Relaxed point defects in Na3Ca3AlP4 (P63mc)

Each is one defect in a periodic cell, named by the atoms that it adds and removes. Nearby atoms may have rearranged, and its site needn't be the most stable one. Unless it was free, the lattice is the bulk crystal's, which may come from another functional.

Si in place of one P atom (Al6Ca18Na18P23Si, charge +3, atomic moments summing to 0.7 μB), loosely relaxed in r2SCAN:
66
Lattice="9.1582 0 -7.0246 -4.5791 7.9313 -7.0246 4.5791 7.9313 7.0246" pbc="T T T"
Na 2.769 8.938 -10.56
Na 4.588 5.719 -10.418
Na 6.46 8.97 -10.408
P 4.579 10.975 -9.913
P 1.954 6.39 -9.796
P 7.308 6.348 -9.114
Ca 0.036 8.324 -8.265
Ca 6.41 3.603 -8.217
Ca 7.244 11.789 -8.198
Si 8.421 5.722 -7.129
Na 2.665 6.805 -7.054
Na 4.594 10.179 -7.088
P 4.594 13.223 -6.728
P -0.023 5.312 -6.587
Na 5.973 7.13 -6.538
P 6.529 1.489 -6.301
P 4.531 4.822 -6.304
P -1.924 9.439 -6.257
P 1.984 9.445 -6.305
P 7.218 9.552 -6.308
P 9.222 12.889 -6.221
Al 4.559 2.573 -5.586
Al 0.05 10.587 -5.601
Al 9.154 10.637 -5.558
Ca 1.998 4.114 -4.805
Ca 0.104 7.624 -4.785
Ca 2.688 12.128 -4.726
Ca 6.498 12.126 -4.716
Ca 7.082 4.089 -4.649
Ca 9.144 7.68 -4.64
Na 4.591 5.736 -3.483
Na 2.776 9.05 -3.529
Na 6.422 9.043 -3.455
P 4.633 2.619 -3.169
P 9.182 10.532 -3.155
P -0.03 10.607 -3.172
P 7.216 6.411 -2.874
P 11.105 6.386 -2.876
P 0.051 2.979 -2.774
P 2.001 6.439 -2.808
P 4.578 10.999 -2.773
P 2.659 14.341 -2.793
Al 0.164 5.203 -2.38
Al 9.16 5.276 -2.139
Al 4.59 13.226 -2.02
Ca 2.762 3.642 -1.263
Ca 6.547 3.757 -1.213
Ca 9.16 8.273 -1.184
Ca 0.046 8.536 -1.195
Ca 7.212 11.643 -1.241
Ca 1.945 11.751 -1.228
Na 6.449 6.836 -0.052
Na 1.899 14.801 -0.05
Na 0.01 1.938 0.009
Na 2.837 6.946 -0.045
Na 11.906 6.863 -0.019
Na 4.578 10.074 -0.035
P 4.55 4.881 0.662
P 7.201 9.417 0.695
P 1.948 9.481 0.733
Ca 9.193 7.479 2.296
Ca 2.631 11.984 2.251
Ca 2.107 4.053 2.434
Na 6.485 8.959 3.431
Na 4.616 5.848 3.451
Na 2.76 8.946 3.505

Si in place of one P atom (Al6Ca18Na18P23Si, atomic moments summing to 0.3 μB), relaxed in r2SCAN:
66
Lattice="9.1582 0 -7.0246 -4.5791 7.9313 -7.0246 4.5791 7.9313 7.0246" pbc="T T T"
Na 4.589 5.755 -10.522
Na 2.739 8.995 -10.532
Na 6.446 9.008 -10.534
P 1.954 6.408 -9.811
P 7.234 6.402 -9.773
P 4.587 10.974 -9.802
Ca 6.549 3.752 -8.231
Ca 0.003 8.344 -8.233
Ca 7.227 11.697 -8.224
Na 2.7 6.855 -7.002
Na 6.369 6.912 -6.991
Na 4.577 10.104 -7.028
Na 7.302 14.785 -7.028
P -0.006 5.305 -6.665
Si 9.09 5.346 -6.699
P 4.58 13.215 -6.648
P 6.522 1.498 -6.303
P 4.582 4.873 -6.331
P -1.956 9.464 -6.31
P 1.937 9.474 -6.313
P 7.209 9.48 -6.294
P 9.164 12.835 -6.299
Al 4.584 2.632 -5.585
Al -0.012 10.584 -5.566
Al 9.164 10.594 -5.568
Ca 1.952 4.164 -4.76
Ca 7.189 4.127 -4.663
Ca 0.01 7.531 -4.722
Ca 9.158 7.59 -4.661
Ca 2.64 12.111 -4.712
Ca 6.515 12.1 -4.714
Na 4.598 5.78 -3.555
Na 2.71 9.022 -3.53
Na 6.433 9.012 -3.493
P 4.603 2.631 -3.162
P -0.011 10.573 -3.148
P 9.177 10.565 -3.149
P 0.039 3.015 -2.874
P 1.989 6.41 -2.886
P 7.208 6.411 -2.771
P 11.102 6.411 -2.785
P 4.572 10.981 -2.795
P 2.642 14.346 -2.805
Al 0.07 5.26 -2.148
Al 4.583 13.224 -2.055
Al 9.157 5.29 -2.046
Ca 2.668 3.739 -1.254
Ca 6.505 3.776 -1.203
Ca 0.007 8.324 -1.188
Ca 9.167 8.336 -1.197
Ca 1.932 11.699 -1.21
Ca 7.236 11.689 -1.227
Na 2.728 6.895 -0.061
Na -0.012 2.135 -0.037
Na 6.437 6.86 0.005
Na 4.584 10.101 0.004
Na 1.869 14.792 -0.017
P 4.548 4.896 0.715
P 1.952 9.483 0.712
P 7.223 9.454 0.696
Ca 1.946 4.161 2.348
Ca 9.184 7.52 2.305
Ca 2.658 12.091 2.299
Na 4.576 5.785 3.516
Na 2.741 9 3.497
Na 6.468 8.993 3.466

Si in place of one P atom (Al6Ca18Na18P23Si, charge +2, atomic moments summing to 0.4 μB), loosely relaxed in r2SCAN:
66
Lattice="9.1582 0 -7.0246 -4.5791 7.9313 -7.0246 4.5791 7.9313 7.0246" pbc="T T T"
Na 2.771 8.946 -10.574
Na 4.613 5.726 -10.394
Na 6.464 8.972 -10.392
P 4.574 10.976 -9.892
P 1.959 6.398 -9.787
P 7.35 6.351 -9.158
Ca 6.466 3.653 -8.215
Ca 0.037 8.312 -8.234
Ca 7.232 11.795 -8.193
Si 8.575 5.703 -7.075
Na -2.697 6.887 -7.08
Na 4.579 10.174 -7.07
Na 2.677 6.82 -7.023
P 4.59 13.236 -6.723
P -0.019 5.331 -6.603
Na 6.084 7.104 -6.59
P 6.545 1.499 -6.312
P 4.545 4.835 -6.306
P 1.976 9.444 -6.275
P 7.182 9.607 -6.278
P -1.941 9.441 -6.25
P 9.219 12.908 -6.219
Al 4.573 2.584 -5.595
Al 0.035 10.577 -5.583
Al 9.151 10.655 -5.553
Ca 1.98 4.111 -4.809
Ca 7.111 4.101 -4.677
Ca 0.073 7.584 -4.725
Ca 9.11 7.672 -4.678
Ca 2.684 12.118 -4.723
Ca 6.497 12.138 -4.715
Na 4.579 5.724 -3.496
Na 2.745 9.028 -3.472
Na 6.421 9.044 -3.455
P 4.643 2.591 -3.172
P -0.036 10.607 -3.157
P 9.189 10.556 -3.149
P 0.064 2.911 -2.914
P 7.201 6.408 -2.863
P 11.092 6.39 -2.886
P 1.982 6.379 -2.791
P 4.575 10.996 -2.765
P 2.659 14.338 -2.803
Al 0.153 5.093 -2.313
Al 9.149 5.285 -2.133
Al 4.59 13.226 -2.023
Ca 2.754 3.637 -1.275
Ca 6.535 3.746 -1.216
Ca 9.171 8.294 -1.2
Ca -0.016 8.519 -1.152
Ca 1.935 11.75 -1.216
Ca 7.225 11.654 -1.238
Na 0.011 2.046 -0.087
Na 6.448 6.833 -0.054
Na 2.766 6.923 -0.034
Na 11.927 6.885 -0.04
Na 4.576 10.068 -0.009
P 4.542 4.874 0.669
P 7.222 9.417 0.672
P 1.931 9.498 0.716
Ca 9.201 7.489 2.294
Ca 2.653 11.993 2.266
Ca 2.071 4.054 2.411
Na 6.487 8.939 3.398
Na 4.604 5.834 3.455
Na 2.726 8.958 3.474

Si in place of one P atom (Al6Ca18Na18P23Si, charge +1), relaxed in r2SCAN:
66
Lattice="9.1582 0 -7.0246 -4.5791 7.9313 -7.0246 4.5791 7.9313 7.0246" pbc="T T T"
Na 4.614 5.84 -10.587
Na 6.487 8.952 -10.626
Na 2.729 8.992 -10.537
P 1.946 6.397 -9.909
P 7.23 6.404 -9.817
P 4.691 10.886 -9.832
Ca 7.336 11.582 -8.318
Ca 6.523 3.795 -8.209
Ca 0.017 8.3 -8.241
Na 6.48 6.86 -7.05
Na 4.593 9.91 -7.115
Na 9.159 2.146 -7.004
Na 2.746 6.86 -7.041
P 0.017 5.292 -6.719
P 9.122 5.309 -6.601
P 9.137 12.802 -6.357
P 6.514 1.541 -6.285
P -1.937 9.396 -6.342
P 1.961 9.431 -6.319
P 7.227 9.448 -6.258
P 4.628 4.953 -6.226
Al -0.01 10.516 -5.583
Al 9.205 10.567 -5.583
Al 4.579 2.701 -5.53
Ca 2.581 12.092 -4.776
Ca 7.237 4.114 -4.652
Ca 1.914 4.19 -4.708
Ca 0.026 7.492 -4.725
Ca 9.227 7.552 -4.657
Ca 6.691 11.995 -4.617
Na 2.751 8.973 -3.557
Na 4.56 5.728 -3.386
Na 6.442 9 -3.404
P 0.068 10.503 -3.165
P 9.152 10.633 -3.154
P 4.592 2.601 -3.132
P 4.575 11 -2.901
P 2.639 14.339 -2.871
P -0.006 3.054 -2.757
P 1.933 6.402 -2.762
P 11.224 6.373 -2.831
Al 9.318 5.206 -2.262
Si 7.231 6.401 -2.278
Al 4.584 13.22 -2.133
Al -0.001 5.288 -2.015
Ca 2.636 3.715 -1.22
Ca 6.458 3.711 -1.167
Ca 0.035 8.308 -1.197
Ca 9.135 8.455 -1.155
Ca 1.965 11.677 -1.244
Ca 7.252 11.776 -1.166
P 8.444 5.717 -0.117
Na 11.956 6.921 -0.104
Na 4.588 10.16 -0.08
Na 1.881 14.753 -0.056
Na 2.661 6.813 0.009
Na 6.051 7.091 0.364
P 4.493 4.822 0.733
P 1.986 9.453 0.731
P 7.184 9.595 0.756
Ca 1.975 4.136 2.243
Ca 9.114 7.602 2.27
Ca 2.671 12.105 2.315
Na 4.617 5.708 3.496
Na 2.768 9.01 3.527
Na 6.449 9.044 3.562

Si in place of one P atom (Al12Ca36Na36P47Si, charge -1), relaxed in r2SCAN:
132
Lattice="-13.7373 -7.9313 0 0 -15.8625 0 -9.1582 0 14.0493" pbc="T T T"
Na -1.859 -1.076 0
Si -13.737 -18.507 0.355
P -9.158 -10.576 0.366
P -4.578 -2.644 0.373
P -9.131 -18.91 0.723
P -2.648 -14.364 0.726
P -11.785 -14.32 0.725
P -6.526 -14.347 0.714
P -13.735 -10.97 0.711
P -4.603 -10.981 0.726
P -11.085 -6.432 0.722
P -7.21 -6.415 0.711
P -1.954 -6.388 0.724
Al -13.738 -13.218 1.456
Al -4.579 -13.223 1.457
Al -9.156 -5.289 1.456
Ca -11.804 -19.624 2.324
Ca -13.738 -16.275 2.323
Ca -4.573 -16.266 2.303
Ca -11.096 -11.7 2.298
Ca -7.217 -11.693 2.298
Ca -1.931 -11.693 2.323
Ca -9.162 -8.337 2.301
Ca -6.522 -3.763 2.301
Ca -2.641 -3.77 2.301
Na -15.593 -22.716 3.515
Na -9.164 -18.014 3.505
Na -11.031 -14.791 3.514
Na -7.287 -14.785 3.507
Na -13.74 -10.087 3.5
Na -4.574 -10.085 3.516
Na -6.445 -6.855 3.5
Na -2.707 -6.858 3.514
Na -11.872 -6.85 3.507
P -13.742 -13.209 3.882
P -4.585 -13.227 3.882
P -9.149 -5.291 3.881
P -6.521 -17.386 4.229
P -9.157 -12.823 4.223
P -16.374 -9.456 4.227
P -11.103 -9.454 4.222
P -7.213 -9.452 4.225
P -4.58 -4.889 4.227
P -13.735 -20.761 4.279
P -15.685 -17.382 4.278
P -11.786 -17.38 4.278
Al -13.735 -18.508 4.994
Al -9.158 -10.577 4.959
Al -4.578 -2.646 4.97
Ca -16.373 -20.035 5.818
Ca -11.094 -20.029 5.816
Ca -13.742 -15.46 5.818
Ca -4.573 -15.455 5.814
Ca -15.675 -12.107 5.817
Ca -11.801 -12.1 5.817
Ca -6.516 -12.103 5.818
Ca -9.156 -7.525 5.817
Ca -7.226 -4.167 5.814
Na -16.448 -16.941 7.035
Na -11.028 -16.945 7.039
Na -7.29 -16.942 7.02
Na -9.16 -13.704 7.04
Na -15.602 -9.009 7.013
Na -11.861 -9.013 7.042
Na -6.452 -9.014 7.045
Na -13.736 -5.778 7.038
Na -4.583 -5.776 7.015
P -13.737 -18.508 7.419
P -18.315 -10.574 7.392
P -9.159 -10.577 7.366
P -16.37 -22.282 7.748
P -18.307 -18.917 7.73
P -6.508 -14.352 7.727
P -15.689 -14.34 7.748
P -11.807 -14.344 7.731
P -13.749 -10.981 7.729
P -11.095 -6.4 7.733
P -7.213 -6.397 7.728
P -9.151 -3.04 7.748
Al -18.313 -21.154 8.484
Al -13.742 -13.22 8.485
Al -9.156 -5.286 8.485
Ca -15.672 -19.631 9.337
Ca -13.743 -16.27 9.337
Ca -16.381 -11.699 9.333
Ca -11.089 -11.689 9.318
Ca -7.228 -11.69 9.317
Ca -18.308 -8.339 9.336
Ca -9.158 -8.348 9.317
Ca -11.795 -3.76 9.339
Ca -6.518 -3.758 9.332
Na -18.322 -18.021 10.515
Na -20.185 -14.792 10.515
Na -16.448 -14.786 10.545
Na -11.026 -14.781 10.515
Na -7.288 -14.781 10.514
Na -13.735 -10.085 10.521
Na -15.601 -6.854 10.546
Na -11.863 -6.856 10.521
Na -9.157 -2.155 10.545
P -18.313 -21.153 10.903
P -13.741 -13.221 10.905
P -9.156 -5.287 10.904
P -20.942 -17.379 11.174
P -9.158 -12.832 11.17
P -11.11 -9.448 11.174
P -15.681 -17.389 11.256
P -11.795 -17.38 11.258
P -18.321 -12.82 11.251
P -20.255 -9.452 11.252
P -16.371 -9.458 11.254
P -13.731 -4.887 11.257
Al -13.736 -18.506 12.002
Al -18.315 -10.577 11.998
Al -9.157 -10.577 11.951
Ca -16.391 -20.031 12.846
Ca -13.729 -15.448 12.85
Ca -20.964 -12.113 12.845
Ca -15.663 -12.102 12.847
Ca -18.322 -7.516 12.84
Ca -11.087 -4.18 12.846
Ca -20.302 -20.004 12.866
Ca -11.749 -12.07 12.868
Ca -9.158 -7.586 12.867
Na -20.21 -16.959 14.047
Na -16.448 -16.943 14.047
Na -18.32 -13.71 14.046
Na -9.16 -13.674 14.035
Na -21.031 -9.007 14.045
Na -15.6 -9.011 14.048
Na -11.845 -9.026 14.046
Na -13.739 -5.778 14.042

Mg in place of one Al atom (Al5Ca18MgNa18P24, charge +1), relaxed in r2SCAN:
66
Lattice="9.1582 0 -7.0246 -4.5791 7.9313 -7.0246 4.5791 7.9313 7.0246" pbc="T T T"
Na 6.459 8.914 -10.67
Na 4.612 5.842 -10.593
Na 2.736 8.942 -10.562
P 1.939 6.38 -9.922
P 4.65 10.796 -9.879
P 7.239 6.395 -9.829
Ca 7.349 11.551 -8.333
Ca 6.526 3.787 -8.231
Ca 0.031 8.297 -8.248
Na 4.599 9.849 -7.176
Na 6.516 6.845 -7.06
Na 2.757 6.861 -7.051
Na 9.164 2.138 -7.005
P 0.03 5.291 -6.725
P 9.123 5.311 -6.603
P -1.931 9.38 -6.366
P 9.139 12.797 -6.361
P 6.503 1.534 -6.301
P 1.966 9.426 -6.323
P 4.652 4.965 -6.219
P 7.235 9.432 -6.248
Al -0.016 10.506 -5.607
Al 9.212 10.57 -5.595
Al 4.576 2.707 -5.545
Ca 2.555 12.097 -4.781
Ca 7.255 4.027 -4.706
Ca 1.937 4.203 -4.705
Ca 0.042 7.494 -4.735
Ca 9.298 7.584 -4.705
Ca 6.691 11.967 -4.616
Na 2.757 8.971 -3.572
Na 4.612 5.718 -3.34
Na 6.47 8.954 -3.346
P 0.071 10.505 -3.188
P 9.133 10.603 -3.161
P 4.605 2.629 -3.146
P 11.259 6.466 -2.882
P 4.577 10.982 -2.906
P 2.641 14.336 -2.855
P 0.005 3.065 -2.76
P 1.955 6.408 -2.757
Mg 9.338 5.189 -2.224
P 7.2 6.416 -2.067
Al 4.587 13.206 -2.141
Al 0.011 5.293 -2.021
Ca 1.958 11.679 -1.264
Ca 2.641 3.708 -1.217
Ca 6.49 3.699 -1.172
Ca 0.04 8.318 -1.231
Ca 9.154 8.424 -1.168
Ca 7.258 11.781 -1.162
Na 12.004 6.938 -0.169
Na 4.593 10.195 -0.082
Na 1.886 14.748 -0.057
P 8.326 5.783 -0.048
Na 2.643 6.79 0.03
Na 5.965 7.125 0.422
P 4.486 4.806 0.72
P 1.993 9.46 0.706
P 7.184 9.601 0.752
Ca 1.969 4.137 2.266
Ca 9.087 7.597 2.258
Ca 2.691 12.116 2.3
Na 4.613 5.751 3.478
Na 2.816 9.026 3.497
Na 6.443 9.048 3.579

Mg in place of one Al atom (Al11Ca36MgNa36P48, charge -1), relaxed in r2SCAN:
132
Lattice="-13.7373 -7.9313 0 0 -15.8625 0 -9.1582 0 14.0493" pbc="T T T"
Na -13.735 -21.621 0.036
Na -11.035 -16.946 0.027
Na -7.296 -16.943 -0.001
Na -2.7 -9.014 0.022
P -13.738 -18.504 0.356
P -9.158 -10.574 0.353
P -4.581 -2.642 0.373
P -9.146 -18.921 0.692
P -11.793 -14.323 0.692
P -6.535 -14.344 0.713
P -2.656 -14.344 0.694
P -13.733 -10.961 0.708
P -4.594 -10.983 0.688
P -11.085 -6.419 0.688
P -7.207 -6.419 0.709
P -1.937 -6.391 0.689
Al -13.735 -13.211 1.442
Al -4.587 -13.218 1.444
Al -9.155 -5.293 1.443
Ca -11.807 -19.62 2.325
Ca -13.738 -16.275 2.326
Ca -4.587 -16.267 2.301
Ca -11.098 -11.686 2.295
Ca -7.226 -11.697 2.296
Ca -1.932 -11.687 2.326
Ca -9.153 -8.337 2.294
Ca -6.516 -3.766 2.301
Ca -2.64 -3.757 2.301
Na -15.596 -22.745 3.468
Na -9.137 -17.987 3.459
Na -10.989 -14.778 3.471
Na -7.302 -14.784 3.51
Na -13.741 -10.076 3.502
Na -4.604 -10.055 3.46
Na -11.885 -6.888 3.462
Na -6.435 -6.859 3.498
Na -2.756 -6.85 3.451
P -13.74 -13.199 3.863
P -4.598 -13.225 3.865
P -9.142 -5.298 3.863
P -13.737 -20.86 4.162
P -6.518 -17.382 4.222
P -15.778 -17.327 4.167
P -11.698 -17.328 4.163
P -9.157 -12.81 4.224
P -16.378 -9.456 4.222
P -11.098 -9.458 4.22
P -7.223 -9.452 4.221
P -4.584 -4.882 4.223
Mg -13.737 -18.505 4.952
Al -9.159 -10.573 4.965
Al -4.58 -2.642 4.961
Ca -16.366 -20.019 5.789
Ca -11.108 -20.025 5.787
Ca -13.743 -15.47 5.788
Ca -4.576 -15.448 5.809
Ca -15.674 -12.107 5.808
Ca -11.806 -12.106 5.809
Ca -6.511 -12.098 5.809
Ca -9.162 -7.517 5.807
Ca -7.229 -4.167 5.808
Na -16.443 -16.945 6.968
Na -11.037 -16.946 6.958
Na -7.301 -16.935 7.001
Na -9.164 -13.717 7.004
Na -15.592 -8.998 6.994
Na -11.873 -9.002 7
Na -6.438 -9.005 6.998
Na -13.736 -5.762 6.96
Na -4.581 -5.788 7.001
P -18.317 -10.574 7.38
P -9.161 -10.573 7.387
P -13.74 -18.504 7.489
P -16.375 -22.271 7.733
P -18.321 -18.906 7.736
P -15.682 -14.337 7.734
P -11.797 -14.339 7.735
P -6.524 -14.34 7.734
P -13.737 -10.973 7.733
P -11.099 -6.412 7.736
P -7.217 -6.41 7.732
P -9.155 -3.044 7.734
Al -18.313 -21.146 8.474
Al -13.739 -13.223 8.475
Al -9.164 -5.284 8.474
Ca -15.655 -19.609 9.323
Ca -13.737 -16.293 9.322
Ca -16.381 -11.692 9.312
Ca -11.097 -11.693 9.323
Ca -7.223 -11.692 9.323
Ca -18.316 -8.337 9.31
Ca -9.161 -8.337 9.323
Ca -6.518 -3.761 9.311
Ca -11.824 -3.75 9.321
Na -18.319 -18.017 10.526
Na -20.184 -14.786 10.521
Na -16.447 -14.789 10.513
Na -11.03 -14.789 10.523
Na -7.29 -14.783 10.53
Na -13.742 -10.086 10.529
Na -15.593 -6.85 10.509
Na -11.868 -6.847 10.525
Na -9.164 -2.152 10.518
P -18.322 -21.155 10.895
P -13.742 -13.212 10.897
P -9.152 -5.287 10.896
P -20.953 -17.383 11.249
P -18.315 -12.817 11.238
P -20.258 -9.455 11.236
P -11.103 -9.451 11.248
P -16.378 -9.449 11.238
P -15.686 -17.38 11.274
P -11.792 -17.381 11.273
P -9.162 -12.82 11.25
P -13.738 -4.89 11.274
Al -13.738 -18.505 12.003
Al -18.316 -10.575 11.982
Al -9.159 -10.575 11.99
Ca -20.252 -20.034 12.84
Ca -16.376 -20.038 12.833
Ca -13.747 -15.454 12.835
Ca -20.962 -12.095 12.834
Ca -15.679 -12.107 12.834
Ca -11.803 -12.101 12.842
Ca -18.307 -7.524 12.833
Ca -9.155 -7.522 12.84
Ca -11.092 -4.161 12.833
Na -11.03 -16.934 14.045
Na -18.32 -13.708 14.027
Na -21.024 -9.005 14.021
Na -15.597 -9.011 14.022
Na -13.737 -5.778 14.045

Pd in place of one Al atom (Al5Ca18Na18P24Pd, charge -1, atomic moments summing to 1.1 μB), loosely relaxed in r2SCAN:
66
Lattice="9.1582 0 -7.0246 -4.5791 7.9313 -7.0246 4.5791 7.9313 7.0246" pbc="T T T"
Na 6.461 8.95 -10.593
Na 2.744 8.961 -10.595
Na 4.578 5.78 -10.527
P 4.623 10.851 -9.868
P 1.935 6.405 -9.813
P 7.228 6.394 -9.819
Ca 7.128 11.727 -8.27
Ca 6.509 3.735 -8.214
Ca 0.04 8.36 -8.234
Na 4.592 10.055 -7.08
Na 9.168 2.164 -6.984
Na 6.449 6.848 -7.011
Na -2.705 6.855 -7.025
Na 2.727 6.852 -7.036
P 0.003 5.284 -6.644
P 9.152 5.283 -6.646
P 4.555 13.247 -6.65
P 6.51 1.503 -6.325
P 4.577 4.886 -6.315
P -1.912 9.446 -6.339
P 1.968 9.457 -6.301
P 7.211 9.464 -6.314
P 9.144 12.827 -6.306
Al 4.593 2.645 -5.564
Al 0.014 10.575 -5.569
Al 9.146 10.578 -5.563
Ca 1.941 4.162 -4.72
Ca 0.025 7.52 -4.721
Ca 9.137 7.507 -4.679
Ca 2.656 12.112 -4.726
Ca 6.501 12.122 -4.741
Ca 7.253 4.19 -4.644
Na 4.561 5.804 -3.523
Na 2.729 9.008 -3.506
Na 6.41 9.044 -3.545
P 4.606 2.66 -3.143
P 0.007 10.554 -3.149
P 9.16 10.572 -3.142
P 0.006 3.043 -2.784
P 1.938 6.407 -2.78
P 11.139 6.417 -2.839
P 7.137 6.499 -2.786
P 4.576 10.995 -2.789
P 2.634 14.347 -2.781
Pd 9.125 5.251 -2.112
Al 0.003 5.28 -2.034
Al 4.574 13.226 -2.037
Ca 2.674 3.768 -1.199
Ca 6.59 3.809 -1.21
Ca 9.132 8.21 -1.227
Ca -0.013 8.349 -1.193
Ca 1.902 11.702 -1.215
Ca 7.229 11.666 -1.205
Na 11.883 6.865 -0.066
Na 6.406 6.886 -0.011
Na 4.577 10.086 -0.012
Na 2.69 6.841 0.051
P 4.594 4.883 0.716
P 1.942 9.469 0.713
P 7.21 9.465 0.747
Ca 1.916 4.151 2.342
Ca 9.151 7.526 2.293
Ca 2.64 12.097 2.316
Na 4.587 5.766 3.491
Na 2.703 9.019 3.525
Na 6.437 9.009 3.529

Pd in place of one Al atom (Al5Ca18Na18P24Pd, charge +1, atomic moments summing to 1.1 μB), relaxed in r2SCAN:
66
Lattice="9.1582 0 -7.0246 -4.5791 7.9313 -7.0246 4.5791 7.9313 7.0246" pbc="T T T"
Na 4.591 5.793 -10.555
Na 6.47 8.986 -10.561
Na 2.707 8.998 -10.526
P 1.944 6.402 -9.852
P 7.224 6.401 -9.83
P 4.593 10.959 -9.801
Ca 6.515 3.77 -8.242
Ca -0.009 8.339 -8.233
Ca 7.242 11.668 -8.239
Na 6.447 6.857 -7.064
Na 2.72 6.859 -7.042
Na 4.576 10.059 -6.986
Na 7.31 14.802 -7
P 0.002 5.28 -6.688
P 9.156 5.288 -6.652
P 4.534 13.249 -6.689
P 6.524 1.53 -6.305
P 4.59 4.907 -6.299
P -1.954 9.449 -6.31
P 7.212 9.438 -6.3
P 1.937 9.454 -6.32
P 9.152 12.809 -6.322
Al 4.581 2.663 -5.575
Al -0.014 10.562 -5.579
Al 9.165 10.564 -5.577
Ca 1.926 4.17 -4.726
Ca 7.212 4.162 -4.733
Ca 0.009 7.506 -4.732
Ca 9.158 7.528 -4.733
Ca 2.585 12.074 -4.696
Ca 6.555 12.078 -4.704
Na 4.566 5.763 -3.505
Na 2.731 8.986 -3.53
Na 6.444 9.024 -3.493
P 4.596 2.641 -3.155
P 0.018 10.576 -3.153
P 9.144 10.565 -3.155
P 0.001 3.044 -2.798
P 1.942 6.402 -2.798
P 11.118 6.404 -2.772
P 4.572 10.982 -2.833
P 2.643 14.341 -2.819
P 7.207 6.404 -2.727
Al 0.003 5.281 -2.051
Al 4.582 13.219 -2.083
Pd 9.164 5.284 -2.016
Ca 2.641 3.748 -1.22
Ca 6.518 3.768 -1.199
Ca 0.012 8.326 -1.218
Ca 9.154 8.337 -1.197
Ca 1.945 11.691 -1.203
Ca 7.22 11.705 -1.207
Na -0.005 2.148 -0.023
Na 2.71 6.844 -0.02
Na 4.577 10.084 -0.018
Na 1.863 14.787 -0.011
Na 6.403 6.887 0.082
P 4.567 4.883 0.723
P 1.95 9.437 0.729
P 7.217 9.476 0.712
Ca 1.944 4.161 2.287
Ca 9.154 7.582 2.329
Ca 2.658 12.1 2.299
Na 4.593 5.775 3.518
Na 2.716 9.017 3.522
Na 6.417 9.002 3.499

Pd in place of one Al atom (Al5Ca18Na18P24Pd, charge +3), relaxed in r2SCAN:
66
Lattice="9.1582 0 -7.0246 -4.5791 7.9313 -7.0246 4.5791 7.9313 7.0246" pbc="T T T"
Na 4.6 5.833 -10.58
Na 2.689 9.015 -10.498
Na 6.497 9.015 -10.531
P 1.946 6.404 -9.863
P 7.224 6.412 -9.841
P 4.58 11.071 -9.742
Ca 6.52 3.797 -8.267
Ca -0.033 8.312 -8.22
Ca 7.294 11.643 -8.199
Na 6.425 6.874 -7.107
Na 2.718 6.858 -7.04
Na 4.58 10.035 -6.895
Na 7.333 14.807 -6.912
P -0.006 5.279 -6.711
P 9.162 5.284 -6.663
P 4.575 13.207 -6.662
P 6.541 1.54 -6.295
P 4.6 4.911 -6.296
P 7.223 9.427 -6.297
P -1.975 9.459 -6.286
P 1.926 9.452 -6.321
P 9.163 12.802 -6.324
Al 4.579 2.669 -5.581
Al -0.023 10.558 -5.581
Al 9.182 10.559 -5.588
Ca 7.199 4.154 -4.799
Ca 9.159 7.543 -4.797
Ca 1.914 4.176 -4.741
Ca 0.004 7.494 -4.743
Ca 2.556 12.046 -4.657
Ca 6.604 12.052 -4.66
Na 4.557 5.731 -3.516
Na 2.746 8.959 -3.54
Na 6.46 9.023 -3.486
P 4.602 2.627 -3.162
P 0.01 10.606 -3.157
P 9.128 10.561 -3.163
P -0.004 3.048 -2.822
P 1.942 6.392 -2.819
P 4.575 10.97 -2.839
P 2.642 14.347 -2.84
P 7.282 6.354 -2.741
P 11.025 6.374 -2.739
Al 0.001 5.283 -2.067
Al 4.581 13.215 -2.105
Pd 9.157 5.299 -1.93
Ca 2.619 3.745 -1.241
Ca 6.439 3.723 -1.176
Ca 0.025 8.312 -1.241
Ca 9.169 8.43 -1.172
Ca 1.976 11.689 -1.192
Ca 7.208 11.724 -1.196
Na -0.006 2.128 -0.088
Na 2.738 6.857 -0.081
Na 4.578 10.064 -0.014
Na 1.85 14.794 -0.012
Na 6.409 6.873 0.118
P 4.56 4.889 0.729
P 1.952 9.418 0.728
P 7.227 9.465 0.698
Ca 1.953 4.156 2.229
Ca 2.66 12.116 2.286
Ca 9.164 7.613 2.36
Na 4.589 5.759 3.541
Na 2.69 9.048 3.504
Na 6.388 8.997 3.463
